Relaxed structures: I4/mcm Ta2Ni(110) on P4bm Ba2TiSi2O8(100)

2 cells of Ta2Ni(110) on 1 of Ba2TiSi2O8(100), with [1-1-1] along [001]; the film is strained by +4.5% and +0.0% in the plane and −1.7% along its normal. The learned potential PET-MAD placed the film on the substrate, for up to three pairs of terminations. DFT then relaxed up to 6 Å on each side of the interface, with the rest of the substrate held and the rest of the film rigid, and the same atoms of each slab alone.

The interface (10 Ba, 12 Ni, 40 O, 10 Si, 24 Ta and 5 Ti atoms), relaxed in r2SCAN+rVV10:
101
Lattice="5.1564 0 0 0 8.5344 0 0 0 48" pbc="T T F"
O 2.986 4.751 6.929
Ba 5.014 3.492 7.669
Si 2.449 5.61 8.155
O 0.863 5.601 8.354
O 3.02 7.144 8.436
Ti 2.59 0.077 9.511
O 3.157 1.969 9.509
O 3.089 4.696 9.499
O 0.936 0.11 9.793
O 0.938 3.299 10.273
Si 2.534 3.327 10.272
Ba 0.015 5.88 10.76
O 3.285 7.959 11.127
O 3.176 3.444 11.775
Ba 0.011 1.587 12.076
Si 2.621 7.442 12.535
O 1.043 7.458 12.588
O 3.326 6.033 12.92
O 3.251 0 13.579
O 1.063 4.267 13.579
Ti 2.764 4.267 13.579
O 3.326 2.501 14.238
O 1.052 1.073 14.653
Si 2.644 1.093 14.672
Ba 5.144 7.056 15.057
O 3.326 4.926 15.345
O 3.326 0.659 16.08
Ba 5.144 2.789 16.368
O 1.052 5.341 16.773
Si 2.644 5.36 16.753
O 3.326 6.768 17.187
O 1.063 0 17.846
Ti 2.764 0 17.846
O 3.251 4.267 17.846
O 3.326 1.766 18.505
O 1.052 3.194 18.92
Si 2.644 3.174 18.939
Ba 5.144 5.745 19.324
O 3.326 7.875 19.612
O 3.326 3.608 20.347
Ba 5.144 1.478 20.635
Si 2.644 7.441 21.02
O 1.052 7.461 21.04
O 3.326 6.033 21.454
O 3.251 0 22.113
O 1.063 4.267 22.113
Ti 2.764 4.267 22.113
O 3.326 2.501 22.773
O 1.051 1.088 23.153
Si 2.641 1.087 23.205
Ba 5.131 7.067 23.601
O 3.341 4.968 23.863
O 3.304 0.638 24.615
Ba 5.122 2.72 24.856
O 1.027 5.198 25.234
Si 2.616 5.317 25.271
O 3.175 6.751 25.806
O 0.863 8.415 26.128
O 3.239 4.185 26.297
Ti 2.539 0.014 26.366
O 2.905 1.77 27.027
Si 2.885 3.245 27.604
Ba 0.082 6.092 27.607
O 1.549 3.812 28.34
O 4.059 3.709 28.631
Ta 0.357 3.227 30.093
Ta 2.722 4.616 30.136
Ta 0.17 0.243 30.167
Ta 2.866 7.548 30.152
Ta 2.808 1.727 31.334
Ta 0.241 6.052 31.293
Ni 0.238 1.755 32.174
Ni 4.105 3.878 32.151
Ni 2.808 6.03 32.194
Ni 1.509 8.159 32.243
Ta 1.517 3.889 32.944
Ta 4.091 8.161 32.961
Ta 1.57 1.109 34.338
Ta 4.061 2.418 34.319
Ta 4.145 5.358 34.313
Ta 1.47 6.68 34.338
Ta 1.525 3.885 35.704
Ta 4.104 8.152 35.704
Ni 0.233 1.753 36.477
Ni 4.1 3.887 36.461
Ni 2.811 6.021 36.477
Ni 1.522 8.154 36.461
Ta 2.815 1.753 37.204
Ta 0.237 6.02 37.204
Ta 0.178 0.283 38.576
Ta 0.282 3.224 38.578
Ta 2.756 4.55 38.576
Ta 2.86 7.492 38.578
Ta 2.811 1.754 39.907
Ta 0.233 6.021 39.907
Ni 0.234 1.755 40.727
Ni 2.812 6.022 40.727
Ni 4.1 3.889 40.752
Ni 1.521 8.156 40.752
Ta 1.523 3.888 41.159
Ta 4.101 8.155 41.159

The strained slab of I4/mcm Ta2Ni(110) alone (12 Ni and 24 Ta atoms), relaxed in r2SCAN+rVV10:
36
Lattice="5.1564 0 0 0 8.5344 0 0 0 24" pbc="T T F"
Ta 0.144 0.26 6.498
Ta 0.331 3.236 6.498
Ta 2.721 4.527 6.498
Ta 2.909 7.504 6.498
Ta 2.817 1.748 7.502
Ta 0.238 6.016 7.502
Ni 0.239 1.748 8.479
Ni 4.106 3.882 8.517
Ni 2.817 6.016 8.479
Ni 1.528 8.149 8.517
Ta 1.528 3.882 9.233
Ta 4.106 8.149 9.233
Ta 1.575 1.093 10.625
Ta 4.058 2.405 10.624
Ta 4.154 5.36 10.625
Ta 1.479 6.672 10.624
Ta 1.53 3.881 11.996
Ta 4.109 8.148 11.996
Ni 0.238 1.749 12.769
Ni 4.105 3.883 12.753
Ni 2.816 6.016 12.769
Ni 1.527 8.15 12.753
Ta 2.82 1.749 13.497
Ta 0.242 6.016 13.497
Ta 0.183 0.279 14.868
Ta 0.287 3.22 14.871
Ta 2.761 4.546 14.868
Ta 2.865 7.487 14.871
Ta 2.816 1.75 16.2
Ta 0.238 6.017 16.2
Ni 0.239 1.751 17.02
Ni 4.105 3.885 17.045
Ni 2.817 6.018 17.02
Ni 1.526 8.152 17.045
Ta 1.528 3.884 17.452
Ta 4.106 8.151 17.452

The interface (10 Ba, 12 Ni, 40 O, 10 Si, 24 Ta and 5 Ti atoms), relaxed in r2SCAN+rVV10:
101
Lattice="5.1564 0 0 0 8.5344 0 0 0 48" pbc="T T F"
O 2.986 4.751 6.954
Ba 5.014 3.492 7.693
Si 2.449 5.61 8.18
O 0.863 5.601 8.379
O 3.02 7.144 8.461
Ti 2.59 0.077 9.536
O 3.157 1.969 9.534
O 3.089 4.696 9.524
O 0.936 0.11 9.818
O 0.938 3.299 10.298
Si 2.534 3.327 10.297
Ba 0.015 5.88 10.785
O 3.285 7.959 11.151
O 3.176 3.444 11.8
Ba 0.011 1.587 12.101
Si 2.621 7.442 12.559
O 1.043 7.458 12.613
O 3.326 6.033 12.945
O 3.251 0 13.604
O 1.063 4.267 13.604
Ti 2.764 4.267 13.604
O 3.326 2.501 14.263
O 1.052 1.073 14.677
Si 2.644 1.093 14.697
Ba 5.144 7.056 15.082
O 3.326 4.926 15.37
O 3.326 0.659 16.105
Ba 5.144 2.789 16.393
O 1.052 5.341 16.798
Si 2.644 5.36 16.778
O 3.326 6.768 17.212
O 1.063 0 17.871
Ti 2.764 0 17.871
O 3.251 4.267 17.871
O 3.326 1.766 18.53
O 1.052 3.194 18.945
Si 2.644 3.174 18.964
Ba 5.144 5.745 19.349
O 3.326 7.875 19.637
O 3.326 3.608 20.372
Ba 5.144 1.478 20.66
Si 2.644 7.441 21.045
O 1.052 7.461 21.065
O 3.326 6.033 21.479
O 3.251 0 22.138
O 1.063 4.267 22.138
Ti 2.764 4.267 22.138
O 3.326 2.501 22.797
O 1.037 1.094 23.187
Si 2.627 1.096 23.212
Ba 5.124 7.017 23.591
O 3.295 4.973 23.902
O 3.281 0.608 24.623
Ba 5.124 2.627 25.056
O 0.982 5.19 25.288
Si 2.574 5.274 25.32
O 3.139 6.71 25.874
O 0.828 8.392 26.104
O 3.194 4.137 26.349
Ti 2.512 8.531 26.316
O 2.934 1.681 27.069
Si 2.742 3.176 27.644
Ba 5.128 6.07 27.612
O 1.21 3.539 27.995
O 3.858 3.598 28.73
Ta 0.401 3.414 29.935
Ta 2.897 7.739 30.148
Ni 0.381 7.731 30.544
Ni 3.018 3.433 30.58
Ni 1.663 5.572 30.598
Ni 4.265 1.274 30.652
Ta 1.66 1.352 31.46
Ta 4.281 5.613 31.465
Ta 1.678 4.078 32.714
Ta 4.342 2.772 32.761
Ta 1.761 7.025 32.774
Ta 4.238 8.34 32.766
Ta 1.69 1.303 34.163
Ta 4.268 5.563 34.153
Ni 4.27 1.298 34.903
Ni 2.981 3.432 34.919
Ni 1.692 5.565 34.903
Ni 0.403 7.699 34.919
Ta 0.407 3.43 35.676
Ta 2.985 7.697 35.676
Ta 0.466 0.64 37.013
Ta 2.919 1.955 37.013
Ta 3.044 4.907 37.013
Ta 0.341 6.223 37.013
Ta 0.403 3.432 38.436
Ta 2.981 7.699 38.436
Ni 4.27 1.298 39.137
Ni 2.98 3.432 39.126
Ni 1.692 5.565 39.137
Ni 0.402 7.699 39.126
Ta 1.696 1.3 40.142
Ta 4.274 5.567 40.142
Ta 4.372 2.798 41.12
Ta 1.585 4.068 41.119
Ta 1.794 7.065 41.12
Ta 4.163 8.335 41.119

The strained slab of I4/mcm Ta2Ni(110) alone (12 Ni and 24 Ta atoms), relaxed in r2SCAN+rVV10:
36
Lattice="5.1564 0 0 0 8.5344 0 0 0 24" pbc="T T F"
Ta 0.374 3.416 6.504
Ta 2.952 7.683 6.504
Ni 4.241 1.283 6.929
Ni 2.952 3.416 6.897
Ni 1.663 5.55 6.929
Ni 0.374 7.683 6.897
Ta 1.663 1.282 7.775
Ta 4.241 5.55 7.775
Ta 4.29 2.757 9.092
Ta 1.613 4.076 9.092
Ta 1.711 7.024 9.092
Ta 4.191 8.343 9.092
Ta 1.663 1.282 10.489
Ta 4.241 5.549 10.489
Ni 4.241 1.283 11.235
Ni 1.662 5.55 11.235
Ni 2.951 3.416 11.251
Ni 0.373 7.684 11.251
Ta 0.377 3.415 12.008
Ta 2.955 7.682 12.008
Ta 0.436 0.625 13.345
Ta 2.89 1.94 13.345
Ta 3.014 4.892 13.345
Ta 0.312 6.207 13.345
Ta 0.373 3.417 14.768
Ta 2.951 7.684 14.768
Ni 4.24 1.282 15.469
Ni 2.951 3.416 15.458
Ni 1.662 5.55 15.469
Ni 0.372 7.684 15.458
Ta 1.666 1.285 16.474
Ta 4.244 5.552 16.474
Ta 4.343 2.782 17.452
Ta 1.555 4.053 17.452
Ta 1.765 7.05 17.452
Ta 4.133 8.32 17.452

The interface (10 Ba, 12 Ni, 40 O, 10 Si, 24 Ta and 5 Ti atoms), relaxed in r2SCAN+rVV10:
101
Lattice="5.1564 0 0 0 8.5344 0 0 0 48" pbc="T T F"
O 2.986 4.751 6.685
Ba 5.014 3.492 7.425
Si 2.449 5.61 7.911
O 0.863 5.601 8.11
O 3.02 7.144 8.192
Ti 2.59 0.077 9.267
O 3.157 1.969 9.265
O 3.089 4.696 9.255
O 0.936 0.11 9.549
O 0.938 3.299 10.029
Si 2.534 3.327 10.028
Ba 0.015 5.88 10.516
O 3.285 7.959 10.883
O 3.176 3.444 11.531
Ba 0.011 1.587 11.832
Si 2.621 7.442 12.291
O 1.043 7.458 12.344
O 3.326 6.033 12.676
O 3.251 0 13.335
O 1.063 4.267 13.335
Ti 2.764 4.267 13.335
O 3.326 2.501 13.994
O 1.052 1.073 14.409
Si 2.644 1.093 14.428
Ba 5.144 7.056 14.813
O 3.326 4.926 15.101
O 3.326 0.659 15.836
Ba 5.144 2.789 16.124
O 1.052 5.341 16.529
Si 2.644 5.36 16.509
O 3.326 6.768 16.943
O 1.063 0 17.602
Ti 2.764 0 17.602
O 3.251 4.267 17.602
O 3.326 1.766 18.261
O 1.052 3.194 18.676
Si 2.644 3.174 18.695
Ba 5.144 5.745 19.08
O 3.326 7.875 19.368
O 3.326 3.608 20.103
Ba 5.144 1.478 20.391
Si 2.644 7.441 20.776
O 1.052 7.461 20.796
O 3.326 6.033 21.21
O 3.251 0 21.869
O 1.063 4.267 21.869
Ti 2.764 4.267 21.869
O 3.326 2.501 22.529
O 1.044 1.08 22.923
Si 2.632 1.092 22.947
Ba 5.142 6.991 23.313
O 3.26 5.038 23.615
O 3.278 0.581 24.365
Ba 0.008 2.579 24.831
O 0.965 5.223 25.041
Si 2.558 5.261 25.052
O 3.179 6.64 25.7
O 0.935 8.443 25.85
O 3.129 4 25.966
Ti 2.606 8.477 26.068
O 3.141 1.587 26.874
Si 2.611 3.066 27.253
O 1.032 3.216 27.448
Ba 5.091 5.733 27.474
O 3.449 3.781 28.463
Ni 0.953 3.116 29.546
Ni 4.915 0.935 29.592
Ni 2.35 5.346 29.578
Ni 3.571 7.489 29.605
Ta 3.644 3.167 30.385
Ta 1.075 7.39 30.404
Ta 3.625 0.364 31.686
Ta 1.138 1.695 31.663
Ta 0.974 4.572 31.655
Ta 3.655 5.932 31.676
Ta 3.645 3.137 33.101
Ta 1.067 7.389 33.062
Ni 4.938 0.99 33.815
Ni 1.061 3.125 33.808
Ni 2.339 5.261 33.815
Ni 3.642 7.392 33.808
Ta 2.352 0.989 34.585
Ta 4.93 5.256 34.585
Ta 4.877 2.46 35.963
Ta 2.399 3.786 35.963
Ta 2.299 6.727 35.963
Ta 4.977 8.053 35.963
Ta 2.353 0.989 37.303
Ta 4.931 5.257 37.303
Ni 4.927 0.991 38.099
Ni 1.06 3.124 38.111
Ni 2.349 5.258 38.099
Ni 3.638 7.391 38.111
Ta 3.637 3.124 38.818
Ta 1.059 7.391 38.818
Ta 3.605 0.316 40.214
Ta 1.093 1.667 40.215
Ta 1.026 4.583 40.214
Ta 3.672 5.934 40.215
Ta 3.637 3.123 41.327
Ta 1.059 7.391 41.327

The strained slab of I4/mcm Ta2Ni(110) alone (12 Ni and 24 Ta atoms), relaxed in r2SCAN+rVV10:
36
Lattice="5.1564 0 0 0 8.5344 0 0 0 25.6" pbc="T T F"
Ni 4.919 0.942 6.942
Ni 2.341 5.209 6.942
Ni 1.056 3.073 6.979
Ni 3.635 7.34 6.979
Ta 3.638 3.081 7.702
Ta 1.06 7.351 7.702
Ta 3.582 0.286 8.998
Ta 1.106 1.599 8.998
Ta 1.003 4.553 8.998
Ta 3.684 5.866 8.999
Ta 3.634 3.077 10.355
Ta 1.056 7.344 10.355
Ni 4.923 0.943 11.123
Ni 1.056 3.076 11.105
Ni 2.345 5.21 11.123
Ni 3.634 7.344 11.105
Ta 2.345 0.943 11.883
Ta 4.924 5.21 11.883
Ta 4.871 2.413 13.26
Ta 2.393 3.74 13.261
Ta 2.292 6.681 13.26
Ta 4.971 8.007 13.261
Ta 2.346 0.943 14.601
Ta 4.924 5.21 14.601
Ni 4.921 0.945 15.397
Ni 1.054 3.078 15.408
Ni 2.343 5.212 15.397
Ni 3.632 7.345 15.408
Ta 3.631 3.078 16.116
Ta 1.052 7.345 16.116
Ta 3.598 0.27 17.511
Ta 1.087 1.621 17.512
Ta 1.02 4.537 17.511
Ta 3.665 5.888 17.512
Ta 3.631 3.077 18.625
Ta 1.053 7.345 18.625
